Relaxed point defects in BiIn2O5 (C2/c)

Each is one defect in a periodic cell, named by the atoms that it adds and removes. Nearby atoms may have rearranged, and its site needn't be the most stable one. Unless it was free, the lattice is the bulk crystal's, which may come from another functional.

One interstitial He atom (Bi2HeIn4O10), relaxed in r2SCAN with the lattice free:
17
Lattice="0.0928 5.7046 -0.0407 5.4301 -8.4676 0.006 13.7245 -16.8392 -7.2441" pbc="T T T"
O 18.181 -23.307 -6.938
O 15.526 -15.918 -6.291
In 14.647 -14.109 -5.8
O 13.127 -12.421 -5.401
In 11.562 -14.114 -5.345
O 10.827 -10.396 -4.924
He 9.466 -8.474 -4.268
O 13.289 -15.073 -4.158
Bi 12.351 -11.251 -3.746
O 11.373 -13.133 -3.333
O 8.333 -9.299 -2.455
In 7.698 -5.607 -2.153
O 6.095 -7.294 -2.065
In 4.59 -5.622 -1.675
O 3.856 -3.716 -1.377
O 1.065 3.573 -0.549
Bi 5.548 -2.822 -0.149

One O vacancy (Bi8In16O39), relaxed in r2SCAN:
63
Lattice="2.7377 5.7128 -7.2054 2.7377 -5.7128 -7.2054 -13.7116 0 7.1855" pbc="T T T"
O 4.722 -1.37 -12.62
O 3.09 -1.808 -10.467
In -0.499 0.061 -9.243
O -2.04 -1.411 -8.993
O 3.315 1.045 -8.884
In 1.926 2.78 -8.855
In 1.929 -2.762 -8.798
In -3.609 0.085 -8.77
O 1.113 -0.854 -8.275
O -1.733 1.028 -7.639
Bi 2.688 0.034 -7.164
Bi -2.757 2.841 -7.2
Bi 2.69 5.693 -7.166
O -3.769 -0.785 -6.758
O 1.636 1.853 -6.841
O 1.843 -3.554 -6.653
O -1.175 3.727 -6.166
O -1.1 -1.832 -6.078
In -1.929 0.024 -5.653
O -6.731 0.948 -5.745
O -3.39 1.715 -5.478
O -3.563 -4.045 -5.385
In 0.417 -2.886 -5.291
In -5.008 -0.032 -5.188
In 0.459 2.817 -5.194
O -0.266 -4.837 -4.889
O -5.7 -2.027 -4.738
O -0.412 1.017 -4.698
O -3.105 -1.063 -4.002
O -3.128 4.915 -4.041
Bi -9.548 0 -3.669
Bi -4.126 -2.887 -3.646
Bi -4.132 2.873 -3.551
Bi 1.274 0.025 -3.513
O -5.199 -4.677 -3.236
O 0.7 -2.496 -3.231
O -5.005 0.683 -3.186
O -2.507 -3.755 -2.602
O -7.847 -1.019 -2.599
O -7.972 4.854 -2.356
O -2.446 1.954 -2.302
In -8.697 -2.797 -2.079
In -3.212 -0.002 -2.026
O -4.801 -1.879 -1.819
In -8.712 2.973 -1.803
O -10.208 -4.254 -1.735
In -6.305 -0.05 -1.642
O -1.546 -1.013 -1.369
O -7.111 1.867 -1.388
O -7.119 -3.712 -1.02
O -9.934 -1.747 -0.505
O -4.518 0.706 -0.447
O -9.995 3.651 -0.324
Bi -5.467 2.887 -0.069
O -6.52 -1.023 0.356
O -9.382 0.897 1.061
In -10.016 -2.753 1.36
In -4.661 -0.041 1.561
O -11.574 -1.088 1.741
In -10.152 2.791 1.652
In -7.747 -0.02 2.028
O -8.582 -1.858 2.475
O -11.359 1.903 3.19
